Relaxed structures from a DFT study of interstitial Ti in Al2Ti (Cmmm)

They can include metastable forms and reference structures, such as a clean host or a free molecule. Learned potentials proposed many of the starting structures, and made any amorphous part.

A periodic cell (Al96Ti49), relaxed in r2SCAN:
145
Lattice="-7.8275 0 11.9742 -7.8275 0 -11.9742 7.8275 -12.0748 0" pbc="T T T"
Al -6.141 -2.108 -10.264
Al -1.961 -9.992 -9.981
Al -7.863 -0.007 -10.002
Ti -4.544 -2.489 -8.462
Ti -6.09 -4.334 -8.07
Ti 0.015 -10.209 -7.987
Ti -1.966 -7.924 -7.984
Al -3.931 -6.009 -8.006
Ti -7.845 -1.921 -8.013
Al -5.82 -0.058 -7.961
Al -9.783 -0.01 -7.987
Al -1.953 -9.998 -5.996
Al 1.938 -9.96 -5.96
Al -3.906 -8.118 -5.988
Al -0.014 -8.121 -5.99
Al -5.885 -6.05 -5.987
Al -1.972 -6.024 -6
Al -7.853 -3.967 -5.981
Al -3.919 -3.894 -6.038
Al -9.784 -2.09 -5.991
Al -5.846 -2.086 -6.034
Al -11.731 -0.004 -5.985
Al -7.813 -0.014 -5.999
Al 1.938 -12.049 -3.962
Ti -3.895 -10.19 -3.985
Ti -0.023 -10.191 -3.986
Ti -5.86 -7.922 -3.981
Ti -1.971 -7.931 -4.002
Ti 1.94 -7.92 -3.98
Al -7.826 -6.031 -3.993
Al -3.928 -6.035 -4.008
Al -0.009 -6.048 -3.997
Ti -1.96 -4.178 -3.981
Ti -9.79 -4.148 -3.986
Ti -5.878 -4.141 -4.01
Ti -11.741 -1.896 -3.985
Ti -7.819 -1.893 -4.006
Ti -3.91 -1.86 -4.019
Al -9.783 -0.016 -3.994
Ti 3.909 -10.115 -3.905
Al 3.908 -12.073 -1.995
Al -5.86 -9.989 -1.987
Al -1.971 -10.007 -1.988
Al 1.932 -9.995 -1.991
Al -7.814 -8.114 -1.992
Al -3.921 -8.127 -1.997
Al -0.028 -8.136 -2.008
Al 3.914 -8.119 -1.992
Al -1.986 -6.055 -2.012
Al 1.94 -6.058 -2.011
Al -9.773 -6.041 -1.999
Al -5.875 -6.033 -1.999
Al -11.743 -3.967 -1.993
Al -3.939 -3.955 -2.019
Al -0.022 -3.974 -2.01
Al -7.826 -3.948 -1.998
Al -9.789 -2.093 -1.985
Al -5.878 -2.079 -2.007
Al -1.989 -2.086 -2.033
Al -11.734 -0.015 -1.979
Al -7.849 -0.014 -1.99
Al 3.911 -6.098 -0.054
Ti -0.104 -1.884 -0.101
Al 5.844 -12.056 -0.012
Ti -7.825 -10.182 0.005
Ti -3.922 -10.206 0.02
Ti -0.008 -10.195 -0.013
Ti 3.908 -10.186 -0.019
Ti 1.94 -7.958 -0.039
Ti -9.765 -7.938 -0.008
Ti -5.873 -7.934 0.002
Ti -1.989 -7.945 -0.014
Al -0.044 -6.076 -0.038
Al -7.82 -6.043 -0.004
Al -3.939 -6.047 -0.008
Ti -9.766 -4.168 -0.026
Ti -2.009 -4.167 -0.04
Ti 1.903 -4.213 -0.049
Ti -5.883 -4.144 0
Ti -11.776 -1.926 0.016
Ti -7.839 -1.891 0.017
Ti -3.927 -1.891 -0.01
Al -13.721 0 -0.02
Al -9.803 -0.027 0.038
Al -5.875 -0.005 -0.009
Al -11.751 -4.204 1.797
Al 1.904 -6.122 1.928
Al -0.101 -4.023 1.915
Al 0.041 -12.049 1.988
Al -5.867 -10.022 2.01
Al -1.949 -9.962 1.97
Al 1.981 -9.987 1.966
Al -7.822 -8.137 2.003
Al -3.935 -8.133 1.995
Al -0.009 -8.13 1.963
Al 3.919 -8.122 1.973
Al -9.761 -6.06 1.985
Al -1.999 -6.065 1.978
Al -5.881 -6.04 1.999
Al -3.932 -3.958 1.989
Al -7.84 -3.94 2.007
Al -5.879 -2.079 2.002
Al -1.982 -2.093 1.97
Al -3.917 0 1.99
Al -9.853 -2.098 2.053
Al -11.746 -0.071 2.06
Al 1.979 -12.067 3.999
Al -1.734 -11.76 3.966
Ti -3.923 -10.162 4.004
Ti 3.922 -10.182 3.99
Ti 0.125 -10.083 3.998
Ti -1.988 -7.955 3.999
Ti -5.875 -7.936 3.997
Ti 1.976 -7.922 3.986
Al -0.077 -6.134 3.98
Al -7.827 -6.041 3.993
Al -3.926 -6.044 3.994
Ti -1.961 -4.166 3.978
Ti -9.772 -4.131 3.993
Ti -5.878 -4.145 3.992
Ti -3.914 -1.895 3.988
Ti -7.838 -1.849 4.011
Ti -11.174 -1.4 4.458
Al 0.045 -12.041 6.019
Al 1.993 -9.979 6.013
Al -1.93 -9.936 6.042
Al -3.922 -8.113 6.012
Al 0.015 -8.103 6.012
Al -5.868 -6.04 5.99
Al -1.975 -6.042 5.992
Al -7.789 -3.988 6.005
Al -3.915 -3.954 5.986
Al -5.865 -2.082 5.999
Al -3.932 -11.833 6.18
Al -9.579 -2.123 6.209
Al 1.987 -12.059 7.998
Al -1.93 -12.035 8.011
Ti 0.029 -10.165 7.996
Ti -1.949 -7.905 8.003
Al -3.916 -6.038 7.987
Ti -5.861 -4.159 7.997
Ti -7.759 -1.876 8.056
Al 0.002 -12.041 9.977
Al -1.94 -9.976 9.99
Al -5.866 -2.101 9.994

A periodic cell (Al96Ti49), relaxed in r2SCAN:
145
Lattice="-7.8275 0 11.9742 -7.8275 0 -11.9742 7.8275 -12.0748 0" pbc="T T T"
Al -0.001 -12.072 -9.974
Al -1.947 -9.999 -9.953
Al -5.908 -2.05 -9.96
Al -4.117 -3.914 -9.755
Al 1.967 -12.064 -7.987
Ti 0.018 -10.193 -7.971
Al -3.939 -6.078 -7.954
Ti -7.836 -1.879 -7.968
Al -9.78 0.001 -7.978
Ti -1.95 -7.998 -7.896
Ti -5.938 -4.161 -7.909
Al 0.018 -12.054 -6.002
Al -1.956 -9.993 -5.983
Al 1.987 -9.977 -5.998
Al -3.929 -8.136 -5.975
Al 0.026 -8.117 -5.982
Al -5.871 -6.071 -5.988
Al -1.949 -6.039 -5.986
Al -3.88 -3.951 -6.024
Al -7.83 -3.936 -5.971
Al -9.781 -2.071 -5.984
Al -5.847 -2.064 -6.001
Ti -5.765 -4.154 -4.092
Al -1.953 -12.014 -4.045
Al 2.002 -12.037 -4.029
Ti -3.931 -10.174 -3.999
Ti 0.019 -10.154 -4.03
Ti 3.948 -10.168 -4.005
Ti -5.871 -7.931 -3.986
Ti -1.95 -7.926 -4.009
Ti 1.966 -7.918 -4.004
Al -3.885 -6.057 -4.003
Al -7.803 -6.038 -4.011
Al 0.006 -6.032 -4
Ti -9.748 -4.112 -3.974
Ti -1.942 -4.146 -4
Ti -11.758 -1.869 -4.017
Ti -3.86 -1.87 -4.031
Ti -7.772 -1.824 -4.04
Al -7.555 -3.931 -2.28
Al -9.773 -1.833 -2.194
Al 0.054 -11.99 -2.063
Al -5.768 -2.015 -2.076
Al -3.935 -12.052 -2.005
Al 3.957 -12.047 -2.013
Al -5.875 -9.975 -1.987
Al -1.96 -9.99 -2.018
Al 1.968 -9.983 -2.028
Al -7.83 -8.09 -1.98
Al -3.908 -8.12 -1.997
Al -0.022 -8.125 -2.024
Al 3.908 -8.15 -2.021
Al 1.917 -6.063 -2.003
Al -5.833 -6.03 -2.019
Al -1.952 -6.037 -2.001
Al 0.01 -3.958 -1.989
Al -3.888 -3.945 -2.021
Al -1.937 -2.079 -2.001
Al -9.778 -5.967 -1.931
Al -11.671 -3.94 -1.937
Ti -9.153 -3.55 -0.48
Ti -7.606 -1.703 -0.086
Al -5.869 -12.072 0.002
Al 5.885 -12.069 0.003
Al 2.035 -11.979 -0.011
Ti -7.822 -10.176 0.007
Ti -3.903 -10.188 0
Ti -0.017 -10.191 -0.005
Ti 3.946 -10.157 0.008
Ti -9.773 -7.951 0.014
Ti 1.833 -8.029 0.007
Ti -5.883 -7.903 -0.004
Ti -1.964 -7.931 -0.001
Al 3.693 -6.352 -0.024
Al -7.877 -5.98 0.022
Al -3.914 -6.028 -0.004
Al -0.02 -6.045 0.009
Ti 1.969 -4.188 0.021
Ti -5.851 -4.116 -0.03
Ti -1.955 -4.142 -0.003
Ti -11.752 -1.907 0.002
Ti -3.909 -1.871 -0.012
Ti 0.009 -1.893 0.001
Al -9.766 -0.028 -0.023
Ti -10.351 -4.637 0.467
Al -7.85 -3.951 1.949
Al -9.777 -2.144 1.946
Al 0.016 -12.062 1.996
Al 3.933 -12.07 2.001
Al -5.855 -9.992 1.994
Al -1.963 -9.994 1.996
Al 1.943 -10.009 2.022
Al -7.807 -8.153 2.024
Al -3.916 -8.114 1.988
Al -0.035 -8.133 2.023
Al 1.914 -6.071 2.029
Al -5.884 -6.023 1.985
Al -1.966 -6.033 1.999
Al -0.004 -3.956 2.008
Al -3.913 -3.948 1.992
Al -5.843 -2.07 2.003
Al -1.954 -2.083 1.996
Al -11.725 -0.013 1.984
Al 3.888 -8.177 2.051
Al -9.765 -6.28 2.189
Ti -3.898 -10.181 3.981
Ti -0.009 -10.19 4.002
Ti 3.908 -10.207 4.012
Ti -5.846 -7.922 3.997
Ti -1.974 -7.923 3.999
Ti 1.929 -7.947 4.006
Al -7.807 -6.063 4.021
Al -0.029 -6.053 4.007
Al -3.914 -6.021 3.989
Ti -9.786 -4.177 3.964
Ti -5.878 -4.144 3.977
Ti -1.955 -4.142 3.998
Ti -11.736 -1.86 4.003
Ti -7.818 -1.897 3.974
Ti -3.907 -1.889 3.997
Al -9.769 -0.003 3.975
Al -5.87 -0.007 3.991
Al -3.883 -12.057 5.972
Al 3.905 -12.071 5.984
Al -1.948 -9.985 5.986
Al 1.945 -9.999 5.991
Al -3.898 -8.105 5.995
Al -0.009 -8.124 5.996
Al -5.847 -6.023 5.994
Al -1.962 -6.023 6.004
Al -7.819 -3.959 5.977
Al -3.907 -3.945 5.998
Al -9.758 -2.083 5.965
Al -5.87 -2.089 5.986
Al -7.821 -0.005 5.984
Al -1.93 -12.065 7.976
Al 1.951 -12.07 7.98
Ti 0.004 -10.178 7.986
Ti -1.947 -7.906 8.004
Al -3.894 -6.01 8.021
Ti -5.857 -4.146 8.001
Ti -7.814 -1.893 7.984
Al 0.012 -12.072 9.982
Al -1.934 -9.979 9.978
Al -5.856 -2.098 9.991

A periodic cell (Al96Ti49), relaxed in r2SCAN:
145
Lattice="-7.8275 0 11.9742 -7.8275 0 -11.9742 7.8275 -12.0748 0" pbc="T T T"
Al -1.933 -10.006 -9.979
Al -5.864 -2.104 -9.965
Al -7.822 -0.014 -9.976
Ti 0.024 -10.197 -8.001
Ti -1.933 -7.947 -7.98
Al -3.894 -6.061 -7.995
Ti -5.847 -4.168 -7.988
Ti -7.801 -1.906 -7.992
Al -9.761 -0.01 -7.968
Al -5.847 -0.007 -7.988
Al -1.933 -9.991 -5.99
Al 1.964 -10.004 -5.972
Al -3.901 -8.143 -5.998
Al 0.034 -8.143 -5.998
Al -5.853 -6.059 -6.001
Al -1.933 -6.02 -6.031
Al -7.794 -3.991 -6.014
Al -3.887 -3.967 -6.01
Al -9.761 -2.166 -6.047
Al -5.831 -2.104 -6.011
Al -7.767 -0.004 -6.013
Al -9.761 -0.191 -4.296
Ti -1.934 -7.817 -4.124
Ti -7.738 -1.962 -4.055
Ti 3.95 -10.199 -4.001
Ti -5.863 -7.936 -4.011
Ti 1.997 -7.936 -4.011
Al -7.808 -6.048 -3.993
Al -3.91 -6.023 -4.02
Al 0.043 -6.023 -4.02
Ti -5.837 -4.166 -4.019
Ti -1.933 -4.163 -4.01
Ti -9.761 -4.149 -3.98
Ti -3.87 -1.918 -4.008
Al -5.809 -0.012 -4.046
Ti -3.797 -10.229 -3.891
Ti -0.07 -10.229 -3.891
Al -1.934 -11.486 -2.001
Al -5.862 -9.999 -2.001
Al 1.995 -9.999 -2.001
Al -1.933 -9.213 -2.001
Al -7.812 -8.138 -2.001
Al 3.945 -8.138 -2.001
Al -4.033 -7.998 -2.001
Al 0.166 -7.998 -2.001
Al -9.761 -6.06 -2.001
Al -1.933 -6.056 -2.001
Al -5.89 -6.022 -2.001
Al 2.023 -6.022 -2.001
Al -11.709 -3.952 -2.001
Al -7.813 -3.952 -2.001
Al -3.865 -3.99 -2.001
Al -0.002 -3.99 -2.001
Al -5.785 -2.183 -2.001
Al -1.933 -2.101 -2.001
Ti -9.761 -2.024 -2.001
Al -12.055 -0.187 -2.001
Al -7.467 -0.187 -2.001
Al -3.899 -0.021 -2.001
Ti -3.797 -10.229 -0.112
Ti -0.07 -10.229 -0.112
Ti -7.817 -10.199 -0.002
Ti 3.951 -10.199 -0.002
Ti -9.761 -7.945 -0.006
Ti -5.863 -7.935 0.008
Ti 1.997 -7.936 0.008
Al -11.714 -6.048 -0.01
Al -7.808 -6.048 -0.01
Al -3.91 -6.023 0.018
Al 0.043 -6.023 0.018
Ti -5.837 -4.166 0.016
Ti -1.933 -4.163 0.007
Ti 1.971 -4.166 0.016
Ti -9.761 -4.149 -0.023
Ti -3.87 -1.918 0.005
Ti 0.003 -1.918 0.005
Al -13.713 -0.012 0.043
Al -5.809 -0.012 0.043
Al -1.933 -0.018 -0.014
Ti -1.933 -7.817 0.121
Ti -11.784 -1.962 0.052
Ti -7.738 -1.962 0.052
Al -9.761 -0.191 0.293
Al -5.831 -10.004 1.97
Al -1.933 -9.991 1.987
Al 1.964 -10.004 1.97
Al -7.805 -8.139 1.989
Al -3.901 -8.143 1.995
Al 0.034 -8.143 1.995
Al 3.938 -8.139 1.989
Al -9.761 -6.051 1.985
Al -5.853 -6.059 1.999
Al 1.986 -6.059 1.999
Al -1.933 -6.021 2.028
Al -11.728 -3.991 2.011
Al -7.794 -3.991 2.011
Al -3.887 -3.967 2.007
Al 0.02 -3.967 2.007
Al -9.761 -2.166 2.044
Al -5.831 -2.104 2.009
Al -1.933 -2.102 2.003
Al -11.755 -0.004 2.011
Al -7.767 -0.004 2.011
Al -3.873 -0.014 1.998
Ti -3.891 -10.198 3.998
Ti 0.025 -10.197 3.998
Ti 3.936 -10.198 3.973
Ti -5.847 -7.954 3.986
Ti 1.98 -7.954 3.986
Ti -1.933 -7.947 3.978
Al -7.8 -6.061 3.979
Al -3.894 -6.061 3.993
Al 0.028 -6.061 3.993
Ti -9.761 -4.173 3.989
Ti -5.847 -4.168 3.986
Ti -1.933 -4.173 3.983
Ti -11.721 -1.906 3.989
Ti -7.801 -1.906 3.989
Ti -3.893 -1.906 3.982
Al -9.761 -0.01 3.966
Al -5.847 -0.007 3.986
Al -1.933 -10.006 5.977
Al 1.996 -10.004 6.002
Al -3.889 -8.139 5.983
Al 0.022 -8.139 5.983
Al -5.842 -6.059 5.973
Al -1.933 -6.051 5.987
Al -7.808 -3.967 5.964
Al -3.9 -3.991 5.96
Al -9.761 -2.102 5.968
Al -5.863 -2.104 5.963
Al -11.7 -0.014 5.973
Al -7.822 -0.014 5.973
Al -3.927 -0.004 5.961
Ti -3.956 -1.962 7.919
Al -5.885 -0.012 7.929
Ti 0.01 -10.199 7.973
Ti -1.934 -7.945 7.978
Al -3.887 -6.048 7.981
Ti -5.857 -4.166 7.955
Ti -7.824 -1.918 7.966
Al -9.761 -0.018 7.986
Al -1.933 -10.018 9.973
Al -5.909 -2.183 9.973
Al -7.795 -0.021 9.973

A periodic cell (Al96Ti49), relaxed in r2SCAN:
145
Lattice="-7.8275 0 11.9742 -7.8275 0 -11.9742 7.8275 -12.0748 0" pbc="T T T"
Al -1.956 -9.978 -9.986
Al -5.87 -2.098 -9.989
Al -7.794 0.001 -9.991
Al -9.738 0.001 -8.066
Ti 0.024 -10.175 -8.013
Ti -1.953 -7.94 -7.977
Al -3.905 -6.038 -7.985
Ti -5.864 -4.154 -7.993
Ti -7.804 -1.898 -8.013
Al -5.872 0.001 -7.977
Al -11.422 0.001 -6.075
Al -1.932 -10.008 -5.973
Al 1.969 -9.997 -6.008
Al -3.887 -8.108 -5.991
Al 0.012 -8.123 -5.995
Al -5.869 -6.032 -5.992
Al -1.956 -6.05 -5.98
Al -7.816 -3.951 -5.995
Al -3.917 -3.965 -5.99
Al -9.76 -2.065 -5.973
Al -5.859 -2.076 -6.008
Al -7.861 0.001 -5.982
Ti -4.077 -10.267 -3.993
Ti 0.083 -10.152 -3.993
Ti 3.894 -10.177 -3.993
Ti -1.954 -7.967 -3.993
Ti -5.876 -7.907 -3.993
Ti 1.967 -7.924 -3.993
Al -0.004 -6.055 -3.993
Al -7.832 -6.018 -3.993
Al -3.907 -6.048 -3.993
Ti -1.961 -4.157 -3.993
Ti -9.781 -4.106 -3.993
Ti -5.861 -4.15 -3.993
Ti -7.744 -1.921 -3.993
Ti -3.934 -1.897 -3.993
Ti -9.752 0.001 -3.993
Al -5.854 0.001 -3.993
Al -13.711 0.001 -2.824
Al -1.932 -10.008 -2.013
Al 1.969 -9.997 -1.978
Al -7.859 -8.088 -2.001
Al -3.887 -8.108 -1.995
Al 0.012 -8.123 -1.991
Al 3.91 -8.108 -1.996
Al -9.784 -6.024 -2.005
Al -5.869 -6.032 -1.994
Al -1.956 -6.05 -2.005
Al 1.959 -6.041 -1.994
Al -11.714 -3.965 -1.995
Al -7.816 -3.951 -1.991
Al -3.917 -3.965 -1.996
Al -0.031 -3.986 -2.001
Al -9.76 -2.065 -2.013
Al -5.859 -2.076 -1.978
Al -1.974 -2.121 -2.004
Al -7.861 0.001 -2.004
Al -3.896 0.001 -1.986
Al -5.882 -9.773 -1.889
Al -11.423 0.001 -1.911
Ti -7.852 -10.167 0.021
Ti -3.896 -10.168 0.036
Ti 0.024 -10.175 0.027
Ti 3.9 -10.177 0.011
Ti -9.786 -7.915 -0.004
Ti -5.876 -7.885 0.022
Ti -1.953 -7.94 -0.008
Ti 1.964 -7.92 0.007
Al -0.007 -6.051 -0.001
Al -11.733 -6.035 -0.001
Al -7.835 -6.023 -0.001
Al -3.905 -6.038 -0.001
Ti -5.864 -4.154 0.007
Ti -1.959 -4.158 -0.004
Ti 1.951 -4.188 0.022
Ti -9.78 -4.133 -0.008
Ti -11.724 -1.906 0.036
Ti -7.804 -1.898 0.027
Ti -3.927 -1.896 0.011
Ti -0.024 -1.906 0.021
Al -13.698 0.001 -0.015
Al -5.872 0.001 -0.009
Al -9.738 0.001 0.08
Al -2.003 0.001 0.084
Al -5.869 -9.976 1.985
Al -1.956 -9.978 2
Al 1.958 -9.976 2.003
Al -7.831 -8.112 1.992
Al -3.909 -8.112 1.996
Al -0.003 -8.112 1.996
Al 3.918 -8.112 1.993
Al -9.783 -6.037 1.994
Al -5.87 -6.037 1.994
Al -1.956 -6.037 1.994
Al 1.957 -6.037 1.994
Al -11.737 -3.962 1.996
Al -7.831 -3.962 1.996
Al -3.909 -3.962 1.993
Al -0.003 -3.962 1.992
Al -9.784 -2.095 2
Al -5.87 -2.098 2.003
Al -1.956 -2.095 1.988
Al -11.774 0.001 1.99
Al -7.794 0.001 2.005
Al -3.947 0.001 1.998
Al -9.831 0.001 3.904
Ti -3.928 -10.177 3.978
Ti -0.024 -10.167 3.968
Ti 3.931 -10.168 3.952
Ti -5.864 -7.92 3.982
Ti -1.959 -7.915 3.993
Ti 1.951 -7.885 3.967
Al -7.835 -6.051 3.99
Al -3.905 -6.035 3.989
Al -0.007 -6.022 3.99
Ti -9.786 -4.158 3.993
Ti -5.876 -4.189 3.967
Ti -1.953 -4.133 3.997
Ti -11.755 -1.896 3.978
Ti -7.852 -1.906 3.968
Ti -3.896 -1.906 3.952
Al -5.871 0.001 4.003
Al 1.946 -9.773 5.877
Al -5.882 -2.3 5.877
Al -8.145 0.001 5.89
Al -1.974 -9.953 5.992
Al -3.917 -8.108 5.984
Al -0.031 -8.088 5.989
Al -5.868 -6.041 5.982
Al -1.956 -6.024 5.994
Al -7.859 -3.986 5.989
Al -3.886 -3.965 5.983
Al -9.802 -2.121 5.992
Al -11.724 0.001 5.974
Al -5.883 0.001 6.812
Ti 0.1 -10.286 7.981
Ti -1.961 -7.916 7.981
Al -3.907 -6.025 7.981
Ti -5.875 -4.167 7.981
Ti -7.727 -1.787 7.981
Ti -4.077 -1.806 7.981
Al -9.83 0.001 7.981
Al -1.974 -9.953 9.971
Al -5.882 -2.3 10.085
Al -8.145 0.001 10.073
